Relaxed structures from a DFT study of an ordered monolayer of the alkyne C14H26 (R-C≡CH → RCC* + ½ H2, R = dodecyl) on bare Ru(0001)

They can include metastable forms, forms that only their symmetry keeps from distorting, and reference structures, such as a clean host or a free molecule. Many lattices were held, and may come from another functional. Learned potentials proposed many of the starting structures, and made any amorphous part.

A slab (14 C, 25 H and 12 Ru atoms), relaxed in rev-vdW-DF2 with the first 6 atoms held:
51
Lattice="-4.0455 -2.3357 0 0 -4.6713 0 0 0 42" pbc="T T F"
Ru -2.697 -3.114 1
Ru 0 -3.114 1
Ru -1.349 -0.779 1
Ru -1.349 -3.893 3.126
Ru -2.697 -1.557 3.126
Ru 0 -1.557 3.126
Ru -4.045 -5.428 5.216
Ru -1.34 -5.432 5.277
Ru -2.706 -3.097 5.278
Ru -2.688 -1.559 7.349
Ru -1.359 -3.896 7.35
Ru 0 -1.472 7.524
C -0.002 -3.098 8.656
C -0.001 -4.432 9.066
C 0 -0.314 10.469
H -3.165 -3.311 10.577
H -0.874 -0.984 10.575
H -3.168 -5.616 11.486
H -0.893 -3.284 11.476
C -0.007 -3.939 11.586
C -0.014 -4.609 12.959
H -3.178 -2.942 13.039
H -0.898 -0.603 13.032
H -3.176 -5.32 14.092
C -0.017 -3.646 14.146
H -0.899 -2.978 14.084
H -0.911 -5.05 15.526
C -0.025 -4.385 15.484
H -3.191 -2.723 15.529
H -3.18 -5.148 16.679
C -0.022 -3.475 16.711
H -0.903 -2.802 16.677
H -0.914 -4.925 18.046
C -0.028 -4.259 18.023
H -3.193 -2.597 18.048
H -3.192 -5.039 19.244
C -0.024 -3.379 19.273
H -0.914 -2.718 19.263
H -0.875 -4.865 20.597
C 0 -4.186 20.571
H -3.155 -2.51 20.573
C -4.036 -5.657 21.831
H -3.171 -4.965 21.796
H -0.891 -2.675 21.842
C -3.979 -6.473 23.123
H -3.075 -2.441 23.105
H -0.792 -4.834 23.152
C -3.972 -5.606 24.381
H -3.111 -4.917 24.385
H -0.841 -2.655 24.444
H -3.916 -6.217 25.296

A slab (14 C, 25 H and 12 Ru atoms), relaxed in rev-vdW-DF2 with the first 6 atoms held:
51
Lattice="-4.0455 -2.3357 0 0 -4.6713 0 0 0 42" pbc="T T F"
Ru -2.697 -3.114 1
Ru 0 -3.114 1
Ru -1.349 -0.779 1
Ru -1.349 -3.893 3.126
Ru -2.697 -1.557 3.126
Ru 0 -1.557 3.126
Ru -1.365 -0.793 5.214
Ru -2.715 -3.113 5.272
Ru -0.01 -3.133 5.282
Ru -1.346 -3.9 7.333
Ru -4.023 -3.917 7.358
Ru -2.767 -1.61 7.541
C -1.326 -0.809 8.647
C -0.248 -4.687 9.063
C -4.024 -6.557 10.473
H -3.109 -5.947 10.503
H -0.814 -3.54 10.736
H -3.096 -3.668 11.293
C -3.941 -2.992 11.528
H -0.811 -1.278 11.491
C -3.772 -2.379 12.917
H -2.859 -1.751 12.925
H -0.568 -4.015 13.097
H -2.839 -4.052 13.939
C -3.704 -3.372 14.075
H -0.558 -1.683 14.065
C -3.6 -2.661 15.424
H -2.7 -2.015 15.426
H -0.416 -4.307 15.53
H -2.677 -4.26 16.563
C -3.556 -3.589 16.637
H -0.398 -1.916 16.628
H -0.337 -4.478 18.012
C -3.508 -2.821 17.958
H -2.617 -2.161 17.964
H -2.603 -4.377 19.167
C -3.486 -3.709 19.203
H -0.325 -2.042 19.194
H -0.306 -4.573 20.532
C -3.469 -2.907 20.506
H -2.585 -2.237 20.509
H -2.571 -4.442 21.744
C -3.453 -3.772 21.767
H -0.292 -2.104 21.767
H -2.555 -2.281 23.049
H -0.273 -4.62 23.076
C -3.435 -2.952 23.059
C -3.413 -3.811 24.326
H -2.521 -4.461 24.35
H -0.253 -2.132 24.378
H -3.401 -3.193 25.238

A slab (14 C, 25 H and 12 Ru atoms), relaxed in rev-vdW-DF2 with the first 6 atoms held:
51
Lattice="-4.0455 -2.3357 0 0 -4.6713 0 0 0 42" pbc="T T F"
Ru -2.697 -3.114 1
Ru 0 -3.114 1
Ru -1.349 -0.779 1
Ru -1.349 -3.893 3.126
Ru -2.697 -1.557 3.126
Ru 0 -1.557 3.126
Ru -2.681 -3.128 5.214
Ru -4.036 -5.467 5.283
Ru -1.33 -0.778 5.273
Ru -2.7 -1.564 7.336
Ru -0.024 -1.581 7.361
Ru -1.283 -3.942 7.539
C -2.72 -3.144 8.651
C -3.8 -2.355 9.067
C -0.023 -4.225 10.478
H -0.961 -3.651 10.517
H -3.257 -5.845 10.723
H -0.885 -1.35 11.344
H -3.166 -3.591 11.482
C -0.048 -0.654 11.543
C -0.182 -4.705 12.934
H -1.101 -4.087 12.969
H -3.388 -6.333 13.087
H -1.071 -1.711 13.99
H -3.348 -4.006 14.051
C -0.204 -1.028 14.094
C -0.261 -0.319 15.447
H -3.443 -6.635 15.526
H -1.162 -4.345 15.483
H -3.414 -4.241 16.625
H -1.137 -1.93 16.608
C -0.263 -1.25 16.659
H -1.177 -4.499 18.008
H -3.456 -2.135 18.016
C -0.283 -0.483 17.981
H -3.427 -4.367 19.199
H -1.15 -2.05 19.203
C -0.273 -1.372 19.224
H -1.167 -4.581 20.544
H -3.446 -2.227 20.536
C -0.277 -0.57 20.525
H -3.417 -4.43 21.769
H -1.139 -2.111 21.781
C -0.261 -1.434 21.785
H -1.146 -4.621 23.083
H -3.428 -2.273 23.071
C -0.259 -0.612 23.075
C -0.244 -1.471 24.339
H -3.395 -4.451 24.371
H -1.127 -2.131 24.382
H -0.244 -0.851 25.249

A slab (12 Ru atoms), relaxed in rev-vdW-DF2 with the first 6 atoms held:
12
Lattice="-4.0455 -2.3357 0 0 -4.6713 0 0 0 42" pbc="T T F"
Ru -2.697 -3.114 1
Ru 0 -3.114 1
Ru -1.349 -0.779 1
Ru -1.349 -3.893 3.126
Ru -2.697 -1.557 3.126
Ru 0 -1.557 3.126
Ru -4.042 -5.452 5.269
Ru -2.694 -3.117 5.269
Ru -1.345 -0.781 5.269
Ru -4.043 -3.894 7.34
Ru -1.346 -3.895 7.339
Ru -2.695 -1.559 7.339

A slab (28 C, 50 H and 28 Ru atoms), relaxed in rev-vdW-DF2 with the first 14 atoms held:
106
Lattice="-9.4395 2.3357 0 0 -4.6713 0 0 0 42" pbc="T T F"
Ru -5.394 -3.114 1
Ru -2.697 -3.114 1
Ru 0 -3.114 1
Ru -6.742 -0.779 1
Ru -4.045 -0.779 1
Ru -1.349 -0.779 1
Ru -8.091 1.557 1
Ru -1.349 -3.893 3.126
Ru -8.091 -1.557 3.126
Ru -5.394 -1.557 3.126
Ru -2.697 -1.557 3.126
Ru 0 -1.557 3.126
Ru -6.742 0.779 3.126
Ru -4.045 0.779 3.126
Ru -5.381 -3.123 5.244
Ru -9.423 -0.796 5.239
Ru -2.692 -3.128 5.276
Ru -6.734 -0.786 5.273
Ru -4.039 -0.788 5.251
Ru -1.344 -0.786 5.254
Ru -8.073 1.56 5.264
Ru -0.021 -1.519 7.349
Ru -1.439 -3.919 7.377
Ru -8.068 -1.566 7.436
Ru -5.417 -1.55 7.365
Ru -2.652 -1.544 7.368
Ru -4.024 0.722 7.395
Ru -6.772 0.811 7.394
C -9.433 -0.799 8.645
C -5.246 -3.217 8.717
C -1.151 -2.465 9.011
C -6.308 -2.469 9.128
H -2.586 -1.489 10.3
C -1.675 -2.109 10.377
H -7.54 -1.227 10.36
C -6.733 -1.968 10.475
H -5.035 -0.633 10.565
H -0.309 -0.462 10.641
H -1.974 -3.048 10.886
H -7.159 -2.81 11.053
C -0.602 -1.377 11.192
C -5.554 -1.344 11.237
H -9.135 0.323 11.23
H -4.819 -2.133 11.486
H -6.686 0.21 12.219
C -6 -0.613 12.502
C -1.039 -1.015 12.61
H -1.958 -0.4 12.571
H -4.196 0.574 12.64
H -9.145 -1.664 12.81
H -6.595 -1.289 13.143
H -1.309 -1.936 13.167
C -4.833 -0.043 13.306
H -8.459 1.476 13.371
C -9.389 2.08 13.367
H -4.19 -0.874 13.658
H -5.868 -3.009 14.137
C -5.276 0.801 14.501
H -3.405 -2.801 14.709
C -0.317 -4.565 14.805
H -1.259 -3.984 14.809
H -8.461 -0.504 14.928
H -5.963 0.21 15.137
C -4.112 -3.363 15.352
H -0.527 -0.819 15.379
H -7.72 -2.003 15.505
C -8.665 -1.425 15.511
H -3.542 0.444 15.745
H -5.091 -1.592 16.117
C -4.552 -2.474 16.514
H -2.654 -1.462 16.774
C -9.013 -1.04 16.949
H -0.53 -2.819 16.957
H -7.754 0.717 17.022
H -5.287 -3.022 17.136
C -3.393 -2.009 17.395
H -9.19 -1.958 17.544
H -6.974 -0.753 17.622
C -7.932 -0.196 17.625
H -2.858 -2.893 17.792
H -4.355 -0.227 18.161
C -3.835 -1.12 18.558
H -1.932 -0.128 18.853
H -7.023 -2.708 19.124
C -8.283 0.205 19.057
H -9.241 0.759 19.057
H -4.586 -1.663 19.165
C -2.681 -0.679 19.458
H -8.46 -0.708 19.659
H -6.249 0.499 19.741
C -7.207 1.055 19.733
H -2.157 -1.573 19.846
H -3.642 -3.58 20.241
C -3.123 0.196 20.631
H -1.202 -3.493 20.958
H -8.516 2.036 21.141
H -3.874 -0.355 21.23
C -7.568 1.469 21.16
H -6.273 -1.448 21.252
C -1.963 -4.051 21.531
C -6.48 -2.364 21.831
H -7.767 0.564 21.763
H -5.535 -2.927 21.907
H -1.465 -0.258 21.974
H -2.301 -3.404 22.356
H -6.771 -2.058 22.848

A slab (28 C, 50 H and 28 Ru atoms), relaxed in rev-vdW-DF2 with the first 14 atoms held:
106
Lattice="-9.4395 2.3357 0 0 -4.6713 0 0 0 42" pbc="T T F"
Ru -5.394 -3.114 1
Ru -2.697 -3.114 1
Ru 0 -3.114 1
Ru -6.742 -0.779 1
Ru -4.045 -0.779 1
Ru -1.349 -0.779 1
Ru -8.091 1.557 1
Ru -1.349 -3.893 3.126
Ru -8.091 -1.557 3.126
Ru -5.394 -1.557 3.126
Ru -2.697 -1.557 3.126
Ru 0 -1.557 3.126
Ru -6.742 0.779 3.126
Ru -4.045 0.779 3.126
Ru -5.398 -3.129 5.244
Ru -6.735 -0.775 5.245
Ru -4.033 -0.788 5.247
Ru -2.704 -3.11 5.251
Ru -0.008 -3.126 5.254
Ru -1.361 -0.791 5.284
Ru -8.089 1.547 5.257
Ru -5.414 -1.613 7.348
Ru -6.739 0.765 7.341
Ru -1.308 -3.867 7.423
Ru -8.013 -1.6 7.364
Ru -2.648 -1.58 7.429
Ru -9.378 0.776 7.398
Ru -3.996 0.765 7.365
C -4.24 -0.942 8.725
C -0.04 -4.566 8.765
C -8.348 1.75 9.079
C -3.286 -0.115 9.184
H -6.758 0.741 10.147
H -1.859 -3.79 10.407
C -7.695 1.294 10.353
H -8.914 -0.472 10.507
C -2.843 0.397 10.512
H -3.558 -3.473 10.789
H -7.41 -2.482 10.942
C -8.682 0.414 11.128
H -2.249 -1.546 11.242
H -0.191 -1.363 11.213
H -4.741 -1.623 11.428
C -2.793 -0.662 11.619
C -4.137 -1.103 12.198
H -2.184 -0.252 12.445
H -9.423 -1.837 12.518
H -7.28 -0.571 12.474
H -4.722 -0.211 12.498
C -8.245 -0.031 12.521
H -3.356 -2.908 13.103
H -0.859 -2.742 13.062
C -9.323 -0.926 13.138
H -8.077 0.853 13.167
C -3.919 -2.007 13.415
H -5.859 -2.977 13.451
C -5.186 -2.439 14.147
H -3.259 -1.481 14.132
H -5.744 -1.541 14.479
H -0.853 -0.795 14.509
C -9.099 -1.328 14.593
H -8.133 -1.858 14.695
H -1.755 -4.024 14.991
H -4.34 0.44 15.015
C -0.788 0.123 15.126
H -9.019 -0.419 15.221
C -4.879 -3.325 15.356
H -6.823 0.405 15.481
H -4.176 -2.792 16.026
C -6.115 0.931 16.151
H -6.646 -2.833 16.501
H -1.834 -2.063 16.487
C -0.629 -0.268 16.593
H -9.104 1.542 16.732
H -5.269 -0.871 17.005
H -2.729 -0.62 16.983
C -1.764 -1.15 17.111
H -0.568 -4.024 17.213
C -5.796 0.04 17.352
H -7.745 -0.888 17.471
H -5.086 0.565 18.02
C -7.04 -0.362 18.144
H -2.815 -3.332 18.494
H -7.567 0.552 18.48
C -1.591 -1.549 18.576
H -0.629 -2.083 18.697
H -6.211 -2.158 19.028
H -3.685 -1.882 19.009
C -2.723 -2.42 19.117
H -1.509 -0.636 19.197
H -8.686 -2.191 19.44
C -6.747 -1.245 19.357
H -6.054 -0.716 20.039
C -8.008 -1.645 20.123
H -8.552 -0.731 20.424
H -3.824 0.095 20.528
C -2.528 -2.825 20.579
H -1.582 -3.389 20.676
C -3.687 -3.658 21.123
H -4.632 -3.093 21.083
H -7.186 1.247 21.085
H -2.402 -1.914 21.194
C -7.723 -2.5 21.356
H -8.652 1.879 21.872
H -7.096 -1.953 22.08
H -3.52 0.712 22.17

A slab (28 C, 50 H and 28 Ru atoms), relaxed in rev-vdW-DF2 with the first 14 atoms held:
106
Lattice="-9.4395 2.3357 0 0 -4.6713 0 0 0 42" pbc="T T F"
Ru -5.394 -3.114 1
Ru -2.697 -3.114 1
Ru 0 -3.114 1
Ru -6.742 -0.779 1
Ru -4.045 -0.779 1
Ru -1.349 -0.779 1
Ru -8.091 1.557 1
Ru -1.349 -3.893 3.126
Ru -8.091 -1.557 3.126
Ru -5.394 -1.557 3.126
Ru -2.697 -1.557 3.126
Ru 0 -1.557 3.126
Ru -6.742 0.779 3.126
Ru -4.045 0.779 3.126
Ru -9.426 -0.783 5.223
Ru -6.745 -0.818 5.242
Ru -4.039 -0.775 5.245
Ru -5.379 -3.124 5.255
Ru -2.706 -3.113 5.277
Ru -1.338 -0.783 5.266
Ru -8.084 1.565 5.279
Ru -6.718 0.784 7.349
Ru -4.025 0.753 7.333
Ru -1.439 -3.901 7.375
Ru -5.385 -1.528 7.379
Ru -2.681 -1.55 7.387
Ru -0.041 -1.507 7.351
Ru -8.041 -1.517 7.619
C -0.107 -3.085 8.652
C -6.637 -2.643 8.812
C -1.231 -2.348 9.017
C -6.482 -1.375 9.231
H -2.591 -1.299 10.33
C -1.677 -1.916 10.393
H -5.702 0.247 10.357
C -6.278 -0.677 10.531
H -0.295 -0.261 10.47
H -7.257 -0.352 10.932
H -1.942 -2.822 10.978
H -4.683 -2.04 11.073
C -0.564 -1.131 11.098
H -9.095 0.574 11.134
C -5.561 -1.569 11.554
H -6.232 -2.394 11.857
H -9.008 -1.315 12.498
C -0.92 -0.665 12.508
H -4.383 -0.004 12.463
H -1.841 -0.048 12.479
C -5.116 -0.772 12.779
C -9.223 -2.194 13.138
H -1.157 -1.538 13.148
H -8.297 1.867 13.127
H -5.98 -0.212 13.19
H -3.664 -2.223 13.477
C -4.509 -1.633 13.886
H -5.258 -2.376 14.225
H -8.141 -0.039 14.5
C -0.056 -4.06 14.565
H -0.98 -3.448 14.584
H -3.226 -0.12 14.748
H -7.414 -1.527 15.119
C -4.029 -0.808 15.079
C -8.337 -0.915 15.15
H -0.26 -0.265 15.212
H -4.856 -0.158 15.426
H -2.707 -2.312 15.908
C -3.526 -1.649 16.251
H -7.198 1.233 16.504
H -4.335 -2.326 16.593
H -0.054 -2.15 16.61
C -8.577 -0.436 16.581
H -6.491 -0.263 17.13
H -2.234 -0.124 17.081
H -8.782 -1.309 17.233
C -7.406 0.361 17.157
C -3.036 -0.806 17.428
H -3.858 -0.147 17.773
H -1.697 -2.289 18.262
H -6.258 -2.167 18.524
C -2.521 -1.633 18.606
C -7.646 0.842 18.588
H -8.563 1.464 18.618
H -3.32 -2.314 18.956
C -6.478 -3.037 19.174
H -7.854 -0.033 19.234
H -5.564 1.007 19.157
H -1.276 -0.055 19.41
C -2.03 -0.781 19.776
H -2.868 -0.168 20.164
H -0.572 -2.189 20.524
C -6.731 -2.549 20.601
H -7.636 -1.912 20.608
H -5.289 -0.913 20.552
C -1.427 -1.602 20.915
C -5.55 -1.777 21.187
H -6.968 1.255 21.247
H -4.655 -2.417 21.257
H -2.166 -2.347 21.268
H -0.26 0.022 21.729
C -0.958 -0.753 22.095
H -5.77 -1.397 22.198
H -1.822 -0.206 22.516
H -8.841 0.226 22.798
C -0.281 -1.573 23.193
H -0.968 -2.329 23.607
H -9.379 1.399 24.024

A slab (28 Ru atoms), relaxed in rev-vdW-DF2 with the first 14 atoms held:
28
Lattice="-9.4395 2.3357 0 0 -4.6713 0 0 0 42" pbc="T T F"
Ru -5.394 -3.114 1
Ru -2.697 -3.114 1
Ru 0 -3.114 1
Ru -6.742 -0.779 1
Ru -4.045 -0.779 1
Ru -1.349 -0.779 1
Ru -8.091 1.557 1
Ru -1.349 -3.893 3.126
Ru -8.091 -1.557 3.126
Ru -5.394 -1.557 3.126
Ru -2.697 -1.557 3.126
Ru 0 -1.557 3.126
Ru -6.742 0.779 3.126
Ru -4.045 0.779 3.126
Ru -5.391 -3.119 5.269
Ru -2.695 -3.119 5.269
Ru -9.437 -0.782 5.269
Ru -6.74 -0.783 5.269
Ru -4.044 -0.783 5.27
Ru -1.346 -0.783 5.27
Ru -8.089 1.553 5.27
Ru -1.348 -3.9 7.34
Ru -8.087 -1.563 7.34
Ru -5.393 -1.564 7.341
Ru -2.694 -1.563 7.34
Ru -9.437 0.772 7.34
Ru -6.74 0.772 7.34
Ru -4.042 0.771 7.341

A slab (14 C, 25 H and 16 Ru atoms), relaxed in rev-vdW-DF2 with the first 8 atoms held:
55
Lattice="2.697 4.6713 0 -2.697 4.6713 0 0 0 42" pbc="T T F"
Ru 0 1.557 1
Ru -1.348 3.893 1
Ru 1.348 3.893 1
Ru 0 6.228 1
Ru 0 3.114 3.126
Ru -1.349 5.45 3.126
Ru 1.348 5.45 3.126
Ru 0 7.786 3.126
Ru -1.348 3.904 5.235
Ru -0.012 1.572 5.281
Ru 1.349 3.897 5.251
Ru 0.011 6.243 5.279
Ru -1.343 5.504 7.34
Ru -0.071 3.052 7.383
Ru 1.351 5.428 7.406
Ru 0.088 7.721 7.383
C 1.372 3.93 8.677
C 1.325 2.592 9.01
H -1.797 5.501 10.15
H 0.707 6.049 10.22
C -1.396 6.518 10.317
H 0.585 2.355 10.994
C -0.016 6.398 10.98
H 0.33 7.396 11.312
H -0.489 4.461 11.795
H 1.994 4.733 11.928
C -0.042 5.413 12.148
C 1.338 5.117 12.733
H -0.714 5.785 12.946
H 1.806 6.058 13.084
H 0.817 3.174 13.524
H 0.627 8.06 13.68
C 1.291 4.11 13.882
C -0.036 8.454 14.475
H 0.629 4.495 14.681
H -2.254 4.718 14.828
H -0.587 6.522 15.278
H -0.773 2.041 15.435
C -0.102 7.454 15.629
C 1.264 7.117 16.227
H -0.761 7.854 16.424
H -0.946 3.379 16.575
H 0.699 5.193 17.038
H -2.186 5.362 17.209
C 1.188 6.124 17.386
C -0.148 1.113 17.992
H 0.528 6.532 18.176
H 0.346 2.046 18.33
H 1.975 3.876 18.83
H -0.887 4.052 19.018
C 2.465 4.809 19.167
C -1.563 4.486 19.772
H 1.803 5.235 19.945
H -1.08 5.398 20.162
H -1.644 3.769 20.604

A slab (14 C, 25 H and 16 Ru atoms), relaxed in rev-vdW-DF2 with the first 8 atoms held:
55
Lattice="-5.394 0 0 0 -4.6713 0 0 0 42" pbc="T T F"
Ru -2.697 -3.114 1
Ru 0 -3.114 1
Ru -4.045 -0.779 1
Ru -1.349 -0.779 1
Ru -4.045 -3.893 3.126
Ru -1.349 -3.893 3.126
Ru -2.697 -1.557 3.126
Ru 0 -1.557 3.126
Ru -2.705 -3.121 5.249
Ru -4.052 -0.792 5.238
Ru -0.01 -3.114 5.251
Ru -1.349 -0.79 5.277
Ru -1.374 -3.848 7.333
Ru -4.025 -3.874 7.361
Ru -2.618 -1.557 7.394
Ru -0.003 -1.597 7.4
C -4.145 -0.862 8.713
C -3.021 -0.167 9.056
H -1.613 -3.581 10.052
C -2.332 -4.382 10.306
H -0.965 -1.375 10.305
H -3.089 -3.915 10.969
C -1.573 -0.821 11.044
H -2.287 -1.541 11.483
H -0.015 -4.138 11.645
H -4.54 -1.783 12.025
C -0.654 -0.239 12.116
C -5.15 -1.272 12.796
H -1.254 -4.382 12.882
H -0.375 -2.059 13.266
H -3.631 -4.517 13.371
H -2.661 -2.128 13.804
C -4.237 -0.642 13.846
C -3.307 -1.627 14.553
H -4.861 -0.127 14.605
H -3.905 -2.432 15.021
H -1.85 -0.142 15.144
H -0.815 -2.395 15.598
C -2.435 -0.957 15.613
C -1.481 -1.907 16.337
H -3.089 -0.462 16.359
H -2.06 -2.726 16.806
H -0.068 -0.38 16.926
H -4.382 -2.608 17.403
C -0.636 -1.204 17.399
C -5.061 -2.127 18.136
H -1.308 -0.72 18.135
H -0.23 -2.952 18.612
H -3.682 -0.569 18.715
H -2.558 -2.8 19.22
C -4.232 -1.4 19.195
C -3.249 -2.313 19.928
H -4.916 -0.928 19.925
H -3.78 -3.111 20.473
H -2.642 -1.753 20.657

A slab (16 Ru atoms), relaxed in rev-vdW-DF2 with the first 8 atoms held:
16
Lattice="-5.394 0 0 0 -4.6713 0 0 0 42" pbc="T T F"
Ru -2.697 -3.114 1
Ru 0 -3.114 1
Ru -4.045 -0.779 1
Ru -1.349 -0.779 1
Ru -4.045 -3.893 3.126
Ru -1.349 -3.893 3.126
Ru -2.697 -1.557 3.126
Ru 0 -1.557 3.126
Ru -2.697 -3.121 5.262
Ru 0 -3.121 5.262
Ru -4.045 -0.786 5.261
Ru -1.348 -0.786 5.262
Ru -4.046 -3.902 7.332
Ru -1.348 -3.902 7.332
Ru -2.697 -1.567 7.332
Ru 0 -1.567 7.332

A slab (14 C, 25 H and 16 Ru atoms), relaxed in rev-vdW-DF2 with the first 8 atoms held:
55
Lattice="2.697 4.6713 0 -2.697 4.6713 0 0 0 42" pbc="T T F"
Ru 0 1.557 1
Ru -1.348 3.893 1
Ru 1.348 3.893 1
Ru 0 6.228 1
Ru 0 3.114 3.126
Ru -1.349 5.45 3.126
Ru 1.348 5.45 3.126
Ru 0 7.786 3.126
Ru -1.357 3.886 5.231
Ru -0.004 1.556 5.254
Ru 1.329 3.896 5.282
Ru -0.007 6.21 5.28
Ru -0.041 7.763 7.338
Ru 0.017 3.217 7.389
Ru -1.259 5.413 7.378
Ru 1.372 5.464 7.413
C -0.033 1.538 8.695
C 1.134 2.209 8.996
H 0.108 7.759 10.014
H -0.102 5.151 10.311
C -0.809 7.191 10.261
H 1.269 3.193 10.886
C -0.436 5.918 11.038
H 0.233 0.51 11.286
H 0.438 6.139 11.677
H -0.969 3.293 11.914
C -1.567 5.374 11.908
H 0.836 1.476 12.644
C -1.16 4.1 12.649
H -0.193 4.275 13.162
H -0.458 8.107 13.181
H 1.139 6.225 13.717
C 0.512 8.299 13.681
H -2.374 4.443 14.405
C 0.952 7.045 14.437
H -0.77 2.568 14.927
H -1.04 6.416 15.005
H 0.498 4.482 15.449
C -0.054 6.574 15.486
C 0.372 5.289 16.197
H -0.208 7.376 16.234
H 1.372 5.436 16.651
H -1.615 4.707 16.825
H -0.109 2.728 17.211
C -0.61 4.834 17.275
C -0.199 3.534 17.966
H -0.718 5.633 18.034
H 0.812 3.653 18.402
H 0.516 7.653 18.629
H 2.02 5.64 19.007
C -1.169 3.094 19.063
C -0.752 1.789 19.74
H -1.251 3.897 19.819
H 0.236 1.891 20.22
H 1.226 6.152 20.515
